Relaxed structures from a DFT study of interstitial H in amorphous In-Ga-Zn oxide (In:Ga:Zn = 1:3:6)

They can include metastable forms and reference structures, such as a clean host or a free molecule. Learned potentials proposed many of the starting structures, and made any amorphous part.

A periodic cell (Ga21HIn7O84Zn42, charge -1), relaxed in r2SCAN:
155
Lattice="12.5908 0 0 0 12.5908 0 0 0 12.5908" pbc="T T T"
O 7.432 7.168 0.066
Zn 1.442 0.41 0.239
O 2.628 7.636 0.222
Zn 9.611 3.806 0.282
Ga 1.337 6.362 0.433
O 11.38 4.52 0.589
O 10.736 9.194 0.729
Zn 0.466 3.525 0.798
O 2.018 4.724 0.822
Zn 10.772 7.143 1.021
Ga 11.756 10.711 1.108
O 7.695 0.254 1.214
Ga 9.472 0.803 1.214
Zn 8.984 10.188 1.331
O 8.07 4.03 1.444
Zn 4.721 10.965 1.43
O 10.286 11.77 1.413
Ga 6.23 3.217 1.5
O 5.386 9.064 1.546
O 4.198 2.331 1.578
In 7.441 6.046 1.742
Zn 3.46 4.131 1.849
O 5.504 4.934 1.77
O 0.06 6.802 1.816
O 2.923 10.319 1.796
In 3.425 8.355 1.993
O 1.825 0.324 2.264
O 9.379 6.719 2.276
O 0.135 10.323 2.628
O 9.554 1.728 2.818
O 0.818 3.316 2.799
Zn 6.793 0.506 2.925
Zn 3.694 1.09 2.95
O 5.043 12.187 2.887
Zn 12.396 5.015 3.025
Ga 1.78 11.108 2.974
Zn 0.591 1.492 3.15
O 6.6 2.427 3.14
Zn 0 8.404 3.144
O 8.116 10.108 3.075
Zn 8.914 3.551 3.216
O 3.395 6.74 3.213
Zn 6.525 8.955 3.211
Zn 4.964 5.71 3.544
O 6.714 6.968 3.556
O 3.736 3.994 3.829
O 10.661 4.562 3.797
Ga 10.059 6.31 3.913
H 7.913 4.592 4.081
O 11.18 7.712 4.302
O 1.584 8.501 4.271
Ga 10.174 1.081 4.389
O 11.975 1.096 4.478
Zn 1.965 3.736 4.484
O 7.414 0.018 4.733
In 5.38 2.966 4.743
O 0.981 5.496 4.743
Ga 2.256 6.869 4.685
O 5.405 9.57 4.653
Ga 8.37 11.005 4.656
O 2.499 11.204 4.661
In 4.635 11.495 4.849
O 4.189 1.196 4.917
O 10.004 11.907 5.041
Ga 7.333 6.058 5.12
O 5.767 5.015 5.273
O 9.186 6.045 5.539
O 9.336 2.219 5.628
Zn 1.62 9.819 5.761
O 1.669 2.588 5.961
O 12.257 10.107 5.966
Zn 12.409 2.121 6.065
Zn 9.868 4.193 6.145
O 7.971 9.936 6.078
Ga 7.851 1.186 6.166
O 3.166 6.669 6.257
In 11.226 8.324 6.259
Zn 6.197 8.858 6.255
Ga 11.328 11.617 6.341
O 6.497 2.391 6.439
Zn 0.266 5.5 6.625
Zn 4.542 5.305 6.709
O 7.026 7.083 6.652
O 11.675 3.819 6.778
O 5.04 11.816 6.862
O 12.203 0.431 7.114
In 4.087 1.212 7.094
O 12.578 7.268 7.323
O 4.005 3.449 7.409
O 2.268 9.269 7.541
Zn 2.092 3.376 7.645
O 9.647 8.248 7.623
O 8.08 0.244 7.723
O 4.901 8.88 7.723
Ga 8.832 9.935 7.689
Ga 8.475 6.788 7.808
Ga 3.47 7.676 7.825
O 10.357 10.991 7.848
Zn 3.64 10.71 7.943
O 2.635 12.487 7.88
O 9.208 5.066 7.978
Ga 0.971 0.357 8.365
Zn 6.485 2.861 8.357
O 1.076 4.885 8.374
O 4.485 6.123 8.458
Zn 12.192 3.503 8.637
Zn 0.821 8.363 8.688
In 6.331 12.161 8.666
O 5.286 1.391 8.847
O 7.513 10.14 8.947
O 1.048 2.122 8.979
Zn 4.279 4.188 9.296
O 8.172 2.691 9.408
Zn 5.799 9.228 9.413
Zn 8.845 0.915 9.46
Ga 9.3 4.135 9.55
O 7.749 7.109 9.494
O 2.426 7.353 9.485
O 4.867 10.99 9.546
Ga 11.072 11.553 9.5
O 0.342 11.65 9.549
O 6.115 4.386 9.682
Zn 5.961 6.431 9.659
O 10.682 0.709 9.83
Ga 1.808 5.631 9.92
O 11.055 3.76 10.132
O 2.785 4.13 10.432
O 0.098 8.995 10.351
O 10.24 10.39 10.626
O 7.57 12.417 10.593
Zn 8.374 10.52 10.659
Zn 1.939 2.408 10.757
O 5.228 8.07 10.843
Ga 0.948 10.5 10.925
Zn 3.832 11.765 10.939
O 2.708 10.199 11.042
Zn 7.082 3.443 11.074
Zn 3.263 8.331 11.082
Zn 11.346 1.858 11.221
O 8.68 4.651 11.237
Zn 8.54 6.652 11.204
O 0.661 6.025 11.302
Zn 11.012 8.737 11.256
Zn 11.47 5.298 11.378
O 2.912 0.841 11.535
O 10.43 6.952 11.639
O 0.489 2.038 12.121
Ga 6.957 12.117 12.305
Zn 4.509 1.489 12.449
O 6.18 2.479 12.389
Zn 6.274 8.645 12.426
O 7.572 10.275 12.44
O 0.336 11.406 12.444
O 9.87 1.92 12.456
O 5.132 12.091 12.479

A periodic cell (Ga21HIn7O84Zn42, charge -1), relaxed in HSE06:
155
Lattice="12.5908 0 0 0 12.5908 0 0 0 12.5908" pbc="T T T"
O 7.416 7.134 0.072
Zn 1.445 0.411 0.24
O 2.635 7.626 0.216
Zn 9.613 3.801 0.267
Ga 1.333 6.365 0.43
O 11.382 4.517 0.567
O 10.745 9.202 0.726
Zn 0.468 3.529 0.793
O 2.013 4.739 0.841
Zn 10.766 7.15 1.02
Ga 11.763 10.712 1.107
O 7.7 0.236 1.214
Ga 9.47 0.799 1.225
Zn 8.994 10.199 1.339
O 8.078 4.037 1.444
Zn 4.721 10.963 1.448
O 10.299 11.775 1.41
Ga 6.248 3.23 1.502
O 5.396 9.063 1.544
O 4.17 2.319 1.578
Zn 3.471 4.123 1.838
O 5.51 4.934 1.77
In 7.449 6.039 1.755
O 0.059 6.812 1.807
O 2.932 10.295 1.817
In 3.453 8.342 1.959
O 1.815 0.31 2.274
O 9.374 6.726 2.279
O 0.139 10.319 2.622
O 9.544 1.721 2.826
O 0.818 3.309 2.794
Zn 6.791 0.503 2.927
O 5.039 12.18 2.907
Zn 3.696 1.086 2.959
Zn 12.419 5.022 3.024
Ga 1.782 11.096 2.974
O 6.563 2.415 3.127
O 8.128 10.106 3.086
Zn 0.582 1.487 3.153
Zn 8.966 3.574 3.198
O 3.415 6.785 3.234
Zn 12.577 8.403 3.158
Zn 6.531 8.955 3.217
Zn 4.963 5.711 3.542
O 6.722 6.963 3.555
O 3.745 4.004 3.828
O 10.676 4.584 3.761
Ga 10.049 6.31 3.914
H 7.895 4.58 4.05
O 11.154 7.717 4.316
O 1.544 8.491 4.309
Ga 10.159 1.077 4.397
O 11.955 1.111 4.474
Zn 1.969 3.747 4.473
O 7.444 0.027 4.726
In 5.385 2.972 4.735
O 0.993 5.506 4.742
Ga 2.261 6.882 4.69
O 5.42 9.584 4.658
Ga 8.376 11.005 4.661
O 2.5 11.192 4.658
O 4.194 1.211 4.928
In 4.618 11.483 4.852
O 10.01 11.902 5.043
Ga 7.324 6.059 5.121
O 5.769 5.014 5.276
O 9.168 6.007 5.525
O 9.336 2.212 5.642
Zn 1.603 9.822 5.771
O 1.65 2.606 5.948
O 12.241 10.106 5.992
Zn 12.399 2.124 6.061
O 7.974 9.953 6.087
Ga 7.845 1.189 6.164
Zn 9.844 4.182 6.184
O 3.166 6.673 6.259
In 11.232 8.321 6.263
Zn 6.202 8.869 6.262
O 6.501 2.403 6.424
Ga 11.318 11.618 6.351
Zn 0.264 5.497 6.624
O 7.041 7.093 6.645
Zn 4.524 5.293 6.704
O 11.664 3.823 6.784
O 5.037 11.815 6.85
O 12.206 0.425 7.109
In 4.1 1.206 7.086
O 12.557 7.262 7.332
O 3.995 3.438 7.414
O 2.276 9.269 7.545
Zn 2.083 3.359 7.64
O 9.643 8.248 7.603
O 8.062 0.255 7.723
O 4.902 8.876 7.726
Ga 8.835 9.934 7.691
Ga 8.471 6.793 7.814
Ga 3.477 7.675 7.823
Zn 3.638 10.718 7.944
O 10.346 11.003 7.855
O 2.636 12.503 7.864
O 9.194 5.071 7.988
Zn 6.486 2.857 8.35
Ga 0.972 0.357 8.356
O 1.08 4.88 8.372
O 4.49 6.123 8.452
Zn 12.193 3.51 8.639
Zn 0.829 8.355 8.684
In 6.33 12.16 8.657
O 5.294 1.381 8.822
O 7.52 10.142 8.947
O 1.044 2.116 8.976
Zn 4.271 4.196 9.287
O 8.171 2.694 9.406
Zn 5.796 9.242 9.409
Zn 8.835 0.916 9.461
O 7.749 7.103 9.496
O 2.431 7.34 9.478
O 4.87 11.005 9.538
Ga 11.075 11.559 9.5
O 0.342 11.659 9.547
Ga 9.295 4.135 9.552
O 6.105 4.379 9.68
Zn 5.958 6.426 9.664
O 10.672 0.705 9.838
Ga 1.807 5.625 9.915
O 11.047 3.77 10.124
O 0.106 9.004 10.345
O 2.78 4.128 10.427
O 10.245 10.389 10.612
O 7.562 12.413 10.596
Zn 8.383 10.532 10.655
Zn 1.942 2.395 10.752
O 5.233 8.081 10.841
Ga 0.95 10.506 10.919
O 2.706 10.199 11.037
Zn 3.84 11.756 10.952
Zn 7.071 3.446 11.069
Zn 3.263 8.328 11.073
Zn 11.342 1.856 11.228
O 8.677 4.646 11.233
Zn 8.539 6.645 11.212
O 0.669 6.026 11.299
Zn 11.024 8.743 11.254
Zn 11.472 5.311 11.37
O 2.921 0.838 11.539
O 10.427 6.961 11.636
O 0.493 2.035 12.121
Ga 6.962 12.101 12.307
O 6.178 2.492 12.401
Zn 6.289 8.631 12.428
O 7.583 10.269 12.435
O 0.344 11.399 12.443
Zn 4.518 1.48 12.467
O 9.877 1.913 12.474
O 5.141 12.08 12.49

A periodic cell (Ga21HIn7O84Zn42, charge +1), relaxed in r2SCAN:
155
Lattice="12.5908 0 0 0 12.5908 0 0 0 12.5908" pbc="T T T"
O 7.551 7.299 0.12
O 2.685 7.544 0.188
Zn 1.477 0.403 0.302
Ga 1.228 6.499 0.458
O 10.679 9.267 0.632
O 11.143 4.261 0.661
Zn 0.287 3.408 0.946
Zn 10.72 7.315 1.034
Ga 11.755 10.714 1.119
O 7.709 0.269 1.229
Ga 9.493 0.785 1.178
O 1.574 4.92 1.322
Zn 8.957 10.227 1.28
Zn 4.66 10.964 1.403
O 10.284 11.765 1.418
O 3.823 2.236 1.55
Ga 6.491 3.324 1.534
O 8.279 4.072 1.502
O 5.394 9.086 1.512
O 5.731 4.991 1.774
In 7.543 6.118 1.758
O 12.576 7.042 1.783
O 2.895 10.233 1.789
In 3.484 8.296 1.945
Zn 2.931 3.793 2.056
O 1.777 0.189 2.295
O 9.457 6.712 2.317
Zn 10.055 3.771 2.407
O 9.889 1.818 2.663
O 0.08 10.295 2.662
Zn 6.733 0.484 2.893
O 1.004 3.1 2.902
O 4.999 12.162 2.874
Zn 3.612 1.001 2.961
Zn 0.275 5.178 2.985
O 8.111 10.127 3.028
Ga 1.761 10.995 2.993
O 6.49 2.385 3.089
Zn 6.525 8.989 3.159
Zn 0.62 1.309 3.3
O 3.433 6.774 3.261
Zn 12.521 8.432 3.269
Zn 4.92 5.599 3.422
O 6.739 7.025 3.552
O 11.116 4.715 3.664
O 3.708 3.987 3.89
Ga 10.162 6.265 3.931
Ga 10.172 1.16 4.331
O 1.523 8.475 4.384
O 11.112 7.727 4.469
O 11.966 1.065 4.626
O 5.388 9.591 4.609
Ga 8.416 11.05 4.573
O 7.393 0.021 4.697
In 5.369 2.932 4.718
Zn 1.992 3.654 4.694
Ga 2.323 6.897 4.736
O 2.499 11.174 4.668
O 1.106 5.475 4.826
In 4.609 11.504 4.847
O 4.148 1.177 4.923
O 10.016 11.959 4.94
O 8.935 5.526 5.119
Ga 7.227 6.185 5.132
O 5.801 5.01 5.227
O 9.328 2.183 5.637
Zn 1.683 9.816 5.821
O 8.058 10.001 6.031
O 12.347 10.225 5.954
Ga 7.835 1.161 6.144
O 1.667 2.499 6.136
Zn 6.352 9.052 6.121
Zn 12.357 2.177 6.159
Zn 9.74 4.077 6.213
Ga 11.372 11.741 6.23
O 3.233 6.673 6.291
O 6.478 2.376 6.411
In 11.304 8.489 6.363
Zn 4.533 5.24 6.683
Zn 0.231 5.545 6.653
O 7.13 7.205 6.65
O 11.61 3.884 6.809
O 4.947 11.748 6.884
In 4.003 1.23 7.071
O 12.133 0.498 7.206
O 0.064 7.345 7.342
O 3.967 3.466 7.438
O 9.653 8.273 7.635
O 2.429 9.256 7.611
O 8.058 0.227 7.706
H 5.698 7.704 7.663
O 5.179 8.538 7.736
Ga 8.859 9.991 7.677
O 10.404 10.994 7.724
Zn 2.051 3.382 7.782
O 9.154 5.126 7.94
Ga 8.47 6.861 7.918
Ga 3.424 7.6 7.888
O 2.568 12.568 7.948
Zn 3.5 10.852 8.044
Zn 6.413 2.843 8.317
Ga 0.899 0.417 8.438
O 1.02 4.912 8.428
O 4.527 6.108 8.46
In 6.296 12.158 8.632
Zn 12.116 3.556 8.688
O 5.23 1.367 8.809
Zn 0.839 8.351 8.778
O 7.502 10.172 8.9
O 0.96 2.166 9.091
Zn 4.203 4.211 9.318
Zn 8.832 0.924 9.446
O 8.117 2.694 9.361
Ga 11.071 11.535 9.398
Ga 9.216 4.16 9.5
O 7.673 7.158 9.542
O 2.417 7.303 9.541
Zn 5.87 9.25 9.512
O 4.845 10.932 9.521
O 0.335 11.614 9.544
O 6.043 4.353 9.69
O 10.67 0.675 9.793
Zn 5.918 6.362 9.825
Ga 1.737 5.609 10
O 10.943 3.788 10.163
O 0.144 8.963 10.438
O 10.206 10.309 10.432
O 2.75 4.138 10.515
Zn 8.376 10.591 10.633
O 7.52 12.453 10.568
Zn 1.923 2.392 10.83
O 5.231 8.046 10.864
Zn 3.842 11.773 10.947
Zn 6.96 3.352 11.023
O 2.71 10.208 11.039
Ga 0.942 10.519 10.963
O 8.513 4.7 11.145
Zn 3.268 8.352 11.097
Zn 11.369 1.755 11.213
Zn 8.546 6.708 11.222
Zn 10.991 8.734 11.216
O 0.592 5.93 11.397
O 2.903 0.831 11.543
Zn 11.384 5.235 11.509
O 10.432 6.932 11.66
O 0.454 2.025 12.189
O 9.749 1.775 12.281
Ga 6.952 12.167 12.303
Zn 6.306 8.684 12.423
O 7.559 10.328 12.395
Zn 4.497 1.508 12.526
O 6.193 2.496 12.494
Zn 9.383 3.632 12.511
O 0.333 11.421 12.465
O 5.126 12.119 12.483

A periodic cell (Ga21HIn7O84Zn42, charge +1), relaxed in HSE06:
155
Lattice="12.5908 0 0 0 12.5908 0 0 0 12.5908" pbc="T T T"
O 7.524 7.26 0.115
O 2.686 7.543 0.19
Zn 1.487 0.407 0.304
Ga 1.232 6.497 0.457
O 10.691 9.272 0.635
O 11.147 4.261 0.654
Zn 0.296 3.418 0.927
Zn 10.721 7.319 1.033
Ga 11.763 10.716 1.118
O 7.709 0.254 1.226
Ga 9.487 0.782 1.186
O 1.58 4.923 1.315
Zn 8.968 10.237 1.287
Zn 4.667 10.962 1.427
O 10.296 11.771 1.407
O 3.773 2.212 1.54
Ga 6.502 3.338 1.537
O 8.282 4.08 1.513
O 5.401 9.083 1.515
O 5.742 4.998 1.785
In 7.545 6.118 1.765
O 12.581 7.044 1.776
O 2.909 10.216 1.815
In 3.504 8.288 1.924
Zn 2.933 3.791 2.058
O 1.77 0.178 2.305
O 9.449 6.722 2.312
Zn 10.063 3.755 2.411
O 9.863 1.807 2.675
O 0.085 10.292 2.656
Zn 6.736 0.488 2.898
O 1.005 3.11 2.891
O 5.002 12.158 2.899
Zn 3.616 0.995 2.968
Zn 0.274 5.18 2.985
O 8.128 10.124 3.039
Ga 1.761 10.989 2.992
O 6.455 2.385 3.076
Zn 6.535 8.989 3.167
Zn 0.619 1.32 3.29
O 3.449 6.807 3.272
Zn 12.515 8.43 3.269
Zn 4.922 5.609 3.428
O 6.754 7.022 3.556
O 11.108 4.732 3.651
O 3.717 3.99 3.887
Ga 10.149 6.27 3.922
Ga 10.165 1.153 4.34
O 1.495 8.462 4.408
O 11.092 7.73 4.465
O 11.955 1.104 4.604
O 5.407 9.606 4.615
Ga 8.434 11.05 4.578
O 7.445 0.038 4.682
In 5.368 2.936 4.715
Zn 1.993 3.664 4.684
Ga 2.325 6.903 4.734
O 2.494 11.156 4.67
O 1.113 5.482 4.822
O 4.153 1.186 4.935
In 4.586 11.489 4.851
O 10.039 11.949 4.943
O 8.933 5.527 5.116
Ga 7.226 6.181 5.136
O 5.8 5.011 5.228
O 9.331 2.18 5.644
Zn 1.658 9.81 5.827
O 8.066 10.014 6.037
O 12.321 10.201 6.001
Ga 7.834 1.17 6.141
O 1.654 2.517 6.124
Zn 6.365 9.057 6.125
Zn 12.354 2.175 6.152
Zn 9.737 4.077 6.217
O 3.229 6.673 6.29
Ga 11.354 11.719 6.26
O 6.488 2.394 6.393
In 11.298 8.455 6.356
O 7.135 7.203 6.65
Zn 4.521 5.235 6.68
Zn 0.235 5.535 6.655
O 11.605 3.883 6.815
O 4.944 11.75 6.872
In 4.011 1.224 7.065
O 12.141 0.484 7.189
O 3.958 3.458 7.44
O 0.04 7.329 7.354
O 9.649 8.272 7.62
O 2.437 9.253 7.611
O 8.035 0.243 7.706
H 5.7 7.703 7.652
O 5.181 8.531 7.729
Ga 8.86 9.986 7.681
Zn 2.043 3.366 7.781
O 10.382 11.013 7.751
O 9.147 5.128 7.946
Ga 8.47 6.86 7.919
Ga 3.428 7.597 7.882
O 2.565 12.58 7.929
Zn 3.496 10.863 8.039
Zn 6.419 2.841 8.308
Ga 0.897 0.415 8.426
O 1.024 4.904 8.43
O 4.531 6.113 8.454
In 6.292 12.16 8.625
Zn 12.116 3.561 8.69
O 5.237 1.362 8.781
Zn 0.845 8.344 8.772
O 7.503 10.171 8.899
O 0.955 2.157 9.085
Zn 4.203 4.219 9.307
Zn 8.82 0.927 9.445
O 8.116 2.699 9.361
Ga 11.069 11.541 9.415
Ga 9.212 4.16 9.502
O 7.681 7.147 9.542
O 2.419 7.291 9.533
Zn 5.855 9.262 9.497
O 4.845 10.948 9.51
O 0.331 11.628 9.549
O 6.038 4.354 9.684
O 10.659 0.676 9.803
Zn 5.92 6.367 9.819
Ga 1.737 5.602 9.997
O 10.937 3.803 10.157
O 0.146 8.978 10.425
O 10.207 10.313 10.439
O 2.748 4.133 10.501
Zn 8.377 10.594 10.628
O 7.512 12.445 10.571
Zn 1.925 2.379 10.822
O 5.233 8.061 10.858
Zn 6.95 3.365 11.021
O 2.709 10.207 11.031
Ga 0.945 10.524 10.957
Zn 3.849 11.764 10.961
O 8.515 4.69 11.147
Zn 3.264 8.346 11.091
Zn 11.36 1.751 11.225
Zn 8.549 6.697 11.228
Zn 11.003 8.742 11.219
O 0.601 5.93 11.396
O 2.913 0.829 11.542
Zn 11.388 5.246 11.502
O 10.433 6.94 11.66
O 0.458 2.022 12.186
O 9.753 1.78 12.303
Ga 6.954 12.147 12.305
Zn 6.314 8.671 12.427
O 7.568 10.32 12.393
Zn 4.506 1.505 12.538
O 6.187 2.52 12.502
Zn 9.387 3.638 12.519
O 0.346 11.414 12.467
O 5.133 12.11 12.495

A periodic cell (Ga21HIn7O84Zn42, charge +1), relaxed in r2SCAN:
155
Lattice="12.5908 0 0 0 12.5908 0 0 0 12.5908" pbc="T T T"
O 7.584 7.318 0.135
O 2.749 7.487 0.199
Zn 1.451 0.357 0.326
Ga 1.284 6.447 0.452
O 11.16 4.257 0.646
O 10.673 9.245 0.649
Zn 0.27 3.376 1.017
Zn 10.764 7.29 1.047
Ga 11.753 10.687 1.137
O 7.7 0.32 1.219
Ga 9.495 0.784 1.17
Zn 8.962 10.215 1.309
O 1.58 4.889 1.376
Zn 4.677 10.927 1.409
O 10.287 11.76 1.425
Ga 6.485 3.337 1.513
O 8.282 4.072 1.485
O 3.856 2.226 1.575
O 5.427 9.067 1.566
O 5.735 5.004 1.794
In 7.551 6.123 1.771
O 0.035 7.029 1.768
O 2.91 10.187 1.793
In 3.523 8.256 1.959
Zn 2.947 3.768 2.079
O 1.795 0.142 2.297
O 9.484 6.676 2.31
Zn 10.06 3.775 2.402
O 9.941 1.811 2.646
O 0.095 10.262 2.671
Zn 6.727 0.484 2.888
Zn 3.624 0.942 2.935
O 1.005 3.046 2.933
O 5.025 12.11 2.881
Zn 0.309 5.185 3.023
O 8.105 10.095 3.046
Ga 1.783 10.951 3.004
O 6.498 2.388 3.063
Zn 0.652 1.252 3.331
O 3.449 6.782 3.323
Zn 12.555 8.396 3.281
Zn 6.527 8.953 3.25
Zn 4.938 5.607 3.46
O 6.763 6.991 3.577
O 11.14 4.701 3.663
O 3.699 3.997 3.897
Ga 10.17 6.246 3.936
Ga 10.208 1.108 4.297
O 11.128 7.701 4.469
O 1.499 8.43 4.469
O 11.991 0.963 4.644
Ga 8.37 10.994 4.611
In 5.358 2.94 4.684
Zn 2.001 3.61 4.71
O 5.398 9.52 4.703
O 2.528 11.14 4.676
O 7.372 12.58 4.685
O 4.154 1.17 4.846
Ga 2.359 6.88 4.817
In 4.66 11.444 4.849
O 1.144 5.438 4.87
O 9.971 11.931 4.95
O 8.948 5.487 5.115
Ga 7.235 6.157 5.166
O 5.791 5.001 5.259
O 9.389 2.15 5.605
Zn 1.667 9.826 5.857
O 12.32 10.222 5.963
Ga 7.875 1.149 6.073
O 1.698 2.385 6.127
O 7.943 9.985 6.071
Zn 12.362 2.112 6.168
Zn 9.791 4.046 6.184
Ga 11.333 11.723 6.239
O 6.556 2.403 6.301
Zn 6.214 8.921 6.328
O 3.268 6.637 6.376
In 11.339 8.459 6.366
Zn 0.242 5.523 6.679
O 7.154 7.163 6.682
O 11.656 3.835 6.812
Zn 4.577 5.209 6.792
In 3.809 1.193 6.928
O 4.935 11.862 6.868
O 12.09 0.47 7.236
O 3.933 3.406 7.361
O 0.002 7.272 7.408
O 9.668 8.278 7.613
O 2.317 9.226 7.634
O 7.997 0.37 7.732
Zn 2.036 3.404 7.724
Ga 8.816 9.96 7.67
O 10.332 11.016 7.731
O 4.979 8.876 7.84
O 9.199 5.098 7.918
Ga 8.524 6.84 7.889
Ga 3.561 7.661 7.9
O 2.518 12.476 7.901
Zn 3.551 10.757 7.996
Zn 6.555 2.8 8.142
Ga 0.878 0.362 8.443
O 1.062 4.879 8.458
O 4.725 6.137 8.51
In 6.258 12.259 8.601
Zn 12.142 3.53 8.703
O 5.119 1.483 8.766
Zn 0.896 8.27 8.795
O 7.491 10.239 8.918
O 0.953 2.117 9.085
H 5.383 4.961 9.168
O 8.098 2.739 9.38
Zn 4.181 3.051 9.416
Ga 11.034 11.525 9.395
Zn 8.814 0.961 9.502
O 5.851 4.122 9.5
Ga 9.253 4.176 9.498
O 2.533 7.246 9.548
Zn 5.752 9.513 9.506
O 4.785 11.172 9.543
Zn 5.966 6.981 9.614
O 7.83 7.131 9.564
O 0.294 11.585 9.565
O 10.645 0.666 9.809
Ga 1.958 5.505 9.977
O 10.96 3.783 10.171
O 2.866 3.937 10.453
O 0.173 8.889 10.463
O 10.204 10.296 10.456
Zn 8.372 10.62 10.632
O 7.48 12.496 10.567
Zn 1.792 2.362 10.878
O 5.256 8.29 10.915
Zn 6.947 3.46 10.987
O 2.697 10.203 11.049
Ga 0.921 10.477 10.957
Zn 3.773 11.798 11.018
O 8.495 4.709 11.129
Zn 3.255 8.353 11.117
Zn 11.344 1.726 11.235
Zn 11.001 8.722 11.222
Zn 8.614 6.705 11.275
O 0.763 5.787 11.379
Zn 11.505 5.22 11.494
O 2.871 0.853 11.586
O 10.514 6.892 11.672
O 0.401 1.986 12.247
O 9.715 1.782 12.27
Ga 6.94 12.192 12.308
O 6.138 2.591 12.433
O 7.585 10.376 12.412
Zn 4.489 1.526 12.535
Zn 9.401 3.654 12.499
Zn 6.369 8.739 12.48
O 0.325 11.382 12.471
O 5.116 12.137 12.518

A periodic cell (Ga21HIn7O84Zn42, charge +1), relaxed in HSE06:
155
Lattice="12.5908 0 0 0 12.5908 0 0 0 12.5908" pbc="T T T"
O 7.554 7.28 0.126
O 2.749 7.489 0.203
Zn 1.462 0.36 0.331
Ga 1.287 6.447 0.452
O 11.163 4.256 0.637
O 10.685 9.251 0.651
Zn 0.282 3.388 0.993
Zn 10.765 7.295 1.043
Ga 11.76 10.689 1.136
O 7.7 0.302 1.221
Ga 9.489 0.78 1.182
Zn 8.974 10.225 1.319
O 1.587 4.892 1.366
Zn 4.684 10.925 1.437
O 10.298 11.766 1.417
Ga 6.498 3.35 1.511
O 8.287 4.078 1.492
O 3.796 2.197 1.566
O 5.432 9.063 1.571
O 5.745 5.009 1.798
In 7.555 6.122 1.773
O 0.038 7.03 1.76
O 2.92 10.175 1.821
In 3.537 8.252 1.943
Zn 2.951 3.768 2.079
O 1.783 0.133 2.311
O 9.477 6.687 2.304
Zn 10.07 3.76 2.402
O 9.916 1.8 2.661
O 0.098 10.258 2.666
Zn 6.727 0.486 2.895
Zn 3.623 0.935 2.949
O 1.002 3.062 2.923
O 5.024 12.106 2.911
O 6.461 2.386 3.045
Zn 0.313 5.182 3.023
Ga 1.779 10.946 3.006
O 8.121 10.091 3.059
Zn 0.643 1.27 3.318
O 3.465 6.813 3.331
Zn 12.548 8.394 3.283
Zn 6.537 8.95 3.259
Zn 4.942 5.617 3.461
O 11.136 4.718 3.647
O 6.777 6.984 3.575
O 3.709 4 3.891
Ga 10.16 6.249 3.925
Ga 10.2 1.1 4.309
O 11.109 7.701 4.469
O 1.478 8.416 4.484
O 11.98 0.995 4.626
Ga 8.386 10.994 4.617
O 7.422 0.005 4.673
In 5.358 2.944 4.678
Zn 2.006 3.618 4.701
O 5.414 9.529 4.71
O 2.522 11.122 4.679
Ga 2.365 6.886 4.816
O 4.155 1.185 4.859
O 1.155 5.445 4.867
In 4.633 11.422 4.857
O 9.993 11.919 4.954
O 8.948 5.481 5.103
Ga 7.239 6.148 5.163
O 5.793 5 5.256
O 9.389 2.144 5.615
Zn 1.642 9.813 5.861
O 12.296 10.199 6.002
Ga 7.87 1.158 6.07
O 1.685 2.4 6.115
O 7.952 9.999 6.079
Zn 12.357 2.111 6.162
Zn 9.787 4.048 6.188
O 6.559 2.416 6.285
Zn 6.224 8.92 6.332
Ga 11.319 11.704 6.264
O 3.271 6.644 6.373
In 11.326 8.432 6.362
Zn 0.247 5.519 6.68
O 7.172 7.162 6.667
O 11.652 3.837 6.816
Zn 4.567 5.206 6.786
In 3.822 1.193 6.927
O 4.931 11.861 6.858
O 12.097 0.458 7.222
O 3.918 3.398 7.359
O 12.578 7.267 7.41
O 9.663 8.281 7.606
O 2.332 9.226 7.633
O 7.968 0.392 7.734
Zn 2.021 3.385 7.726
Ga 8.817 9.96 7.676
O 4.993 8.856 7.847
O 10.313 11.035 7.753
O 9.189 5.102 7.923
Ga 8.52 6.842 7.891
Ga 3.57 7.657 7.897
O 2.517 12.495 7.885
Zn 3.542 10.771 7.998
Zn 6.567 2.782 8.138
Ga 0.877 0.363 8.431
O 1.063 4.875 8.458
O 4.732 6.129 8.506
In 6.25 12.261 8.596
O 5.122 1.481 8.746
Zn 12.138 3.539 8.706
Zn 0.905 8.264 8.786
O 7.494 10.244 8.92
O 0.947 2.112 9.079
H 5.399 4.962 9.144
O 8.101 2.742 9.382
Zn 4.191 3.073 9.392
Ga 11.036 11.531 9.407
Zn 8.803 0.959 9.505
O 5.857 4.126 9.483
Ga 9.247 4.179 9.499
O 2.539 7.233 9.541
Zn 5.747 9.528 9.5
O 4.782 11.186 9.534
Zn 5.955 6.981 9.626
O 7.823 7.124 9.559
O 0.294 11.601 9.569
O 10.636 0.665 9.819
Ga 1.956 5.497 9.975
O 10.952 3.801 10.165
O 2.86 3.929 10.44
O 0.177 8.905 10.448
O 10.207 10.301 10.459
Zn 8.376 10.624 10.631
O 7.473 12.489 10.574
Zn 1.798 2.344 10.87
O 5.257 8.303 10.91
Zn 6.936 3.473 10.981
O 2.695 10.201 11.047
Ga 0.924 10.485 10.953
Zn 3.784 11.786 11.033
O 8.494 4.701 11.129
Zn 3.253 8.348 11.113
Zn 11.015 8.729 11.222
Zn 11.336 1.716 11.25
Zn 8.609 6.697 11.273
O 0.769 5.793 11.379
Zn 11.506 5.235 11.486
O 2.882 0.846 11.584
O 10.508 6.902 11.668
O 0.407 1.981 12.243
O 9.72 1.784 12.294
Ga 6.943 12.173 12.312
O 6.131 2.611 12.438
O 7.593 10.366 12.413
Zn 9.404 3.658 12.502
Zn 6.373 8.728 12.485
O 0.336 11.376 12.473
O 5.124 12.125 12.532
Zn 4.497 1.519 12.552
